Relaxed structures: 4H SiC(11-20) on Fm-3m KBr(100)

2 cells of SiC(11-20) on 5 of KBr(100), with [1-100] along [01-3]; the film is strained by +2.8% and −2.8% in the plane and +0.5% along its normal. The learned potential PET-MAD placed the film on the substrate, for up to three pairs of terminations. DFT then relaxed up to 6 Å on each side of the interface, with the rest of the substrate held and the rest of the film rigid, and the same atoms of each slab alone.

The interface (30 Br, 96 C, 30 K and 96 Si atoms), relaxed in r2SCAN+rVV10:
252
Lattice="4.6282 9.2563 0 -9.2563 4.6282 0 0 0 50.4" pbc="T T F"
K -2.313 2.314 7.016
Br -4.628 4.626 7
Br 0 4.626 7
K -6.941 6.942 7.016
K -2.313 6.942 7.016
K 2.315 6.942 7.016
Br -4.628 9.254 7
Br 0 9.254 7
Br 4.628 9.254 7
K -2.313 11.57 7.016
Br -2.319 2.313 10.281
K -9.245 4.636 10.27
K -4.617 4.636 10.27
K 0.012 4.636 10.27
Br -6.947 6.941 10.281
Br -2.319 6.941 10.281
Br 2.31 6.941 10.281
K -4.617 9.264 10.27
K 0.012 9.264 10.27
Br -2.319 11.569 10.281
Br 0 0 13.551
K -2.314 2.314 13.551
Br -4.628 4.628 13.551
Br 0 4.628 13.551
K -6.942 6.942 13.551
K -2.314 6.942 13.551
K 2.314 6.942 13.551
Br -4.628 9.256 13.551
Br 0 9.256 13.551
K -2.314 11.57 13.551
K 0 0 16.824
Br -2.314 2.314 16.824
K -4.628 4.628 16.824
K 0 4.628 16.824
Br -6.942 6.942 16.824
Br -2.314 6.942 16.824
Br 2.314 6.942 16.824
K -4.628 9.256 16.824
K 0 9.256 16.824
Br -2.314 11.57 16.824
K -6.94 6.9 20.02
K -2.272 2.276 20.056
Br 0.018 4.634 20.085
K -2.298 6.884 20.127
K 2.319 6.936 20.069
K -2.316 11.591 20.102
Br -4.619 13.824 20.135
Br -4.595 4.581 20.15
Br -4.559 9.23 20.165
Br -0.064 9.256 20.187
Br -6.848 6.656 23.095
Br -2.22 2.447 23.183
Br 2.26 6.92 23.227
K 0.248 4.52 23.423
K -4.769 9.077 23.466
K 0.145 9.338 23.531
K -4.559 4.502 23.625
K 4.423 9.239 23.697
Br -2.121 7.102 24.099
Br -2.541 11.498 24.159
C 1.383 2.859 26.398
C -3.25 5.124 26.395
C -0.174 5.527 26.417
Si -1.835 6.244 26.448
C 3.74 7.488 26.381
C -4.023 9.433 26.446
C -0.885 9.77 26.356
Si -2.552 10.498 26.398
C -6.327 4.812 26.477
C 2.153 10.148 26.466
Si 2.223 8.384 26.632
Si -0.118 3.782 26.668
Si -7.813 5.739 26.689
Si -4.868 5.796 26.671
Si -5.511 10.356 26.657
Si 0.516 10.8 26.679
Si -1.443 1.371 27.93
Si -6.084 3.665 27.923
Si -2.993 4.088 27.901
C 2.564 5.141 27.943
Si 0.849 6 27.892
C -2.047 7.462 27.876
C 1.043 7.836 27.932
Si -6.853 7.925 27.898
Si -3.761 8.323 27.896
Si -0.669 8.712 27.869
C -2.807 11.667 27.882
Si -4.516 12.537 27.894
C -4.358 2.837 27.961
C -1.287 3.212 27.954
C -8.996 5.132 27.959
C -5.133 7.079 27.95
Si -0.273 3.692 29.514
C -6.28 4.714 29.502
C -3.188 5.13 29.486
C -0.087 5.545 29.487
Si -7.994 5.597 29.519
Si -4.91 5.982 29.514
Si -1.819 6.398 29.465
C -7.808 7.454 29.491
Si 2.046 8.308 29.506
C -3.963 9.346 29.489
C -0.873 9.745 29.476
Si -5.682 10.223 29.507
C 2.231 10.163 29.504
Si -2.592 10.606 29.467
Si 0.496 11.009 29.515
C -5.487 12.077 29.485
Si -1.434 1.368 31.041
C -4.343 2.821 31.042
C -1.246 3.221 31.041
Si -6.069 3.667 31.04
Si -2.972 4.085 31.033
C -8.976 5.129 31.044
Si 0.875 6 31.032
C -5.122 7.042 31.041
C -2.03 7.444 31.024
C 1.068 7.85 31.037
Si -6.844 7.909 31.037
Si -3.749 8.303 31.032
Si -0.664 8.708 31.027
C -6.663 9.761 31.039
C -2.805 11.659 31.023
Si -4.527 12.529 31.033
Si -0.274 3.684 32.581
C -6.279 4.719 32.582
C -3.187 5.131 32.581
C -0.084 5.536 32.581
Si -8 5.59 32.58
Si -4.909 5.984 32.581
Si -1.812 6.392 32.581
C -7.815 7.445 32.581
Si 2.041 8.313 32.581
C -3.965 9.347 32.582
C -0.873 9.759 32.581
Si -5.686 10.218 32.58
C 2.23 10.165 32.581
Si -2.595 10.612 32.581
Si 0.502 11.02 32.581
C -5.501 12.074 32.581
Si -1.431 1.371 34.125
C -4.344 2.817 34.126
C -1.241 3.222 34.126
Si -6.066 3.67 34.126
Si -2.969 4.078 34.126
C -8.972 5.131 34.125
Si 0.884 5.999 34.125
C -5.122 7.033 34.126
C -2.03 7.445 34.126
Si -6.843 7.904 34.125
C 1.073 7.85 34.126
Si -3.752 8.298 34.126
Si -0.655 8.706 34.126
C -6.658 9.759 34.125
C -2.808 11.661 34.126
Si -4.528 12.532 34.125
Si -0.274 3.684 35.67
C -6.279 4.719 35.67
C -3.187 5.131 35.67
C -0.084 5.536 35.67
Si -8 5.59 35.669
Si -4.909 5.984 35.67
Si -1.812 6.392 35.67
C -7.815 7.445 35.669
Si 2.041 8.313 35.67
C -3.965 9.347 35.67
C -0.873 9.759 35.67
Si -5.686 10.218 35.669
C 2.23 10.165 35.67
Si -2.595 10.612 35.67
Si 0.502 11.02 35.67
C -5.501 12.074 35.669
Si -1.431 1.371 37.214
C -4.344 2.817 37.214
C -1.241 3.222 37.215
Si -6.066 3.67 37.215
Si -2.969 4.078 37.214
C -8.972 5.131 37.214
Si 0.884 5.999 37.214
C -5.122 7.033 37.215
C -2.03 7.445 37.214
Si -6.843 7.904 37.213
C 1.073 7.85 37.215
Si -3.752 8.298 37.215
Si -0.655 8.706 37.214
C -6.658 9.759 37.214
C -2.808 11.661 37.215
Si -4.528 12.532 37.213
Si -0.273 3.686 38.755
C -6.282 4.72 38.758
C -3.188 5.137 38.754
C -0.086 5.54 38.757
Si -8.003 5.587 38.76
Si -4.912 5.981 38.755
Si -1.812 6.395 38.761
C -7.819 7.442 38.753
Si 2.041 8.314 38.755
C -3.968 9.348 38.758
C -0.874 9.765 38.754
Si -5.689 10.215 38.76
C 2.228 10.168 38.757
Si -2.597 10.609 38.755
Si 0.502 11.023 38.761
C -5.505 12.071 38.753
Si -1.427 1.378 40.285
C -4.345 2.817 40.31
C -1.235 3.233 40.298
Si -6.072 3.661 40.286
Si -2.968 4.079 40.281
C -8.972 5.132 40.31
Si 0.887 6.006 40.285
C -5.126 7.022 40.298
C -2.031 7.445 40.31
Si -6.842 7.9 40.281
C 1.079 7.862 40.298
Si -3.758 8.289 40.286
Si -0.654 8.707 40.281
C -6.657 9.76 40.31
C -2.812 11.65 40.298
Si -4.528 12.528 40.281
Si -0.278 3.7 41.877
C -6.292 4.735 41.859
C -3.195 5.161 41.857
C -0.105 5.538 41.858
Si -8.008 5.587 41.899
Si -4.924 5.976 41.877
Si -1.816 6.401 41.899
C -7.845 7.434 41.857
Si 2.036 8.329 41.877
C -3.978 9.364 41.859
C -0.881 9.79 41.857
Si -5.694 10.215 41.899
C 2.209 10.166 41.858
Si -2.61 10.604 41.877
Si 0.499 11.029 41.899
C -5.531 12.062 41.857
Si -2.953 3.859 43.141
Si -6.657 8.02 43.143
Si -0.639 8.487 43.141
Si -4.343 12.649 43.143
Si -1.234 1.468 43.164
Si -6.024 3.449 43.163
Si 1.08 6.096 43.164
Si -3.71 8.077 43.163
C -1.316 3.227 43.324
C -5.169 7.091 43.321
C 0.998 7.855 43.324
C -2.855 11.719 43.321
C 0.235 0.508 43.398
C -4.376 2.852 43.399
C 2.549 5.136 43.398
C -2.062 7.48 43.399

The strained slab of 4H SiC(11-20) alone (96 C and 96 Si atoms), relaxed in r2SCAN+rVV10:
192
Lattice="4.6282 9.2563 0 -9.2563 4.6282 0 0 0 30.24" pbc="T T F"
C 1.399 2.829 6.594
C -3.226 5.149 6.594
C 3.714 7.457 6.594
C -0.911 9.778 6.594
C -6.333 4.785 6.685
C -0.173 5.534 6.685
C -4.019 9.413 6.685
C 2.141 10.162 6.685
Si -0.093 3.768 6.827
Si -4.872 5.78 6.827
Si 2.221 8.396 6.827
Si -2.558 10.408 6.827
Si -7.83 5.703 6.863
Si -1.806 6.18 6.863
Si -5.516 10.331 6.862
Si 0.509 10.808 6.863
Si -1.443 1.376 8.138
C -1.263 3.215 8.149
Si -6.083 3.667 8.138
Si -2.977 4.082 8.1
Si 0.871 6.004 8.138
C -5.132 7.048 8.149
C 1.051 7.843 8.148
Si -6.854 7.899 8.1
Si -3.768 8.295 8.138
Si -0.663 8.711 8.101
C -2.818 11.676 8.149
Si -4.54 12.527 8.1
C -4.356 2.84 8.163
C -9.002 5.119 8.162
C -2.042 7.468 8.162
C -6.688 9.747 8.162
Si -0.265 3.684 9.723
C -6.279 4.705 9.721
C -3.182 5.119 9.704
C -0.078 5.539 9.721
Si -7.997 5.584 9.726
Si -4.908 5.968 9.723
Si -1.812 6.386 9.727
C -7.806 7.44 9.704
Si 2.048 8.312 9.723
C -3.966 9.333 9.721
C -0.867 9.748 9.704
Si -5.684 10.213 9.726
C 2.237 10.167 9.721
Si -2.595 10.596 9.723
Si 0.503 11.014 9.727
C -5.492 12.069 9.704
Si -1.431 1.365 11.261
C -4.343 2.816 11.262
C -1.242 3.218 11.258
Si -6.067 3.664 11.261
Si -2.97 4.077 11.253
C -8.975 5.123 11.261
Si 0.883 5.994 11.26
C -5.121 7.029 11.258
C -2.029 7.444 11.262
C 1.072 7.846 11.258
Si -6.845 7.897 11.252
Si -3.753 8.293 11.261
Si -0.656 8.705 11.252
C -6.661 9.751 11.262
C -2.807 11.657 11.258
Si -4.531 12.525 11.252
Si -0.273 3.679 12.803
C -6.278 4.713 12.804
C -3.186 5.126 12.804
C -0.083 5.531 12.804
Si -7.999 5.584 12.803
Si -4.909 5.978 12.804
Si -1.811 6.387 12.804
C -7.814 7.44 12.803
Si 2.041 8.307 12.803
C -3.964 9.341 12.804
C -0.872 9.754 12.804
Si -5.685 10.213 12.803
C 2.231 10.159 12.804
Si -2.594 10.606 12.804
Si 0.503 11.015 12.804
C -5.5 12.068 12.803
Si -1.43 1.365 14.348
C -4.343 2.812 14.348
C -1.24 3.217 14.348
Si -6.066 3.664 14.348
Si -2.968 4.072 14.348
C -8.971 5.126 14.347
Si 0.884 5.993 14.348
C -5.121 7.027 14.348
C -2.029 7.44 14.348
C 1.074 7.845 14.348
Si -6.842 7.899 14.347
Si -3.752 8.292 14.348
Si -0.654 8.701 14.348
C -6.657 9.754 14.347
C -2.807 11.655 14.348
Si -4.528 12.527 14.347
Si -0.273 3.679 15.892
C -6.278 4.713 15.893
C -3.186 5.126 15.892
C -0.083 5.531 15.892
Si -7.999 5.584 15.891
Si -4.909 5.978 15.892
Si -1.811 6.387 15.892
C -7.814 7.44 15.892
Si 2.041 8.307 15.892
C -3.964 9.341 15.893
C -0.872 9.754 15.892
Si -5.685 10.213 15.891
C 2.231 10.159 15.892
Si -2.594 10.606 15.892
Si 0.503 11.015 15.892
C -5.5 12.068 15.892
Si -1.43 1.365 17.436
C -4.343 2.812 17.437
C -1.24 3.217 17.437
Si -6.066 3.664 17.437
Si -2.968 4.072 17.437
C -8.971 5.126 17.436
Si 0.884 5.993 17.436
C -5.121 7.027 17.437
C -2.029 7.44 17.437
C 1.074 7.845 17.437
Si -6.842 7.899 17.436
Si -3.752 8.292 17.437
Si -0.654 8.701 17.437
C -6.657 9.754 17.436
C -2.807 11.655 17.437
Si -4.528 12.527 17.436
Si -0.272 3.681 18.977
C -6.281 4.714 18.98
C -3.188 5.131 18.976
C -0.085 5.534 18.979
Si -8.002 5.581 18.983
Si -4.911 5.976 18.977
Si -1.811 6.39 18.983
C -7.819 7.437 18.975
Si 2.042 8.309 18.977
C -3.967 9.342 18.98
C -0.873 9.759 18.976
Si -5.688 10.21 18.983
C 2.229 10.162 18.979
Si -2.597 10.604 18.977
Si 0.503 11.018 18.983
C -5.505 12.065 18.975
Si -1.426 1.373 20.507
C -4.344 2.811 20.532
C -1.234 3.228 20.52
Si -6.071 3.656 20.508
Si -2.967 4.074 20.504
C -8.971 5.126 20.532
Si 0.888 6.001 20.507
C -5.125 7.017 20.52
C -2.03 7.439 20.532
Si -6.842 7.895 20.503
C 1.08 7.856 20.52
Si -3.757 8.284 20.508
Si -0.653 8.702 20.504
C -6.657 9.754 20.532
C -2.811 11.645 20.52
Si -4.528 12.523 20.503
Si -0.277 3.695 22.1
C -6.292 4.73 22.081
C -3.194 5.156 22.079
C -0.104 5.533 22.08
Si -8.007 5.582 22.121
Si -4.923 5.97 22.099
Si -1.815 6.395 22.122
C -7.844 7.428 22.079
Si 2.037 8.323 22.1
C -3.978 9.358 22.081
C -0.88 9.784 22.079
Si -5.693 10.21 22.121
C 2.21 10.161 22.08
Si -2.609 10.598 22.099
Si 0.499 11.023 22.122
C -5.53 12.056 22.079
Si -1.233 1.462 23.386
Si -6.024 3.443 23.385
Si -2.952 3.854 23.363
Si 1.081 6.09 23.386
Si -6.657 8.015 23.365
Si -3.709 8.072 23.385
Si -0.638 8.482 23.363
Si -4.342 12.643 23.365
C -1.315 3.222 23.546
C -5.169 7.086 23.543
C 0.999 7.85 23.546
C -2.854 11.714 23.543
C 0.235 0.502 23.62
C -4.375 2.846 23.621
C 2.55 5.13 23.62
C -2.061 7.475 23.621
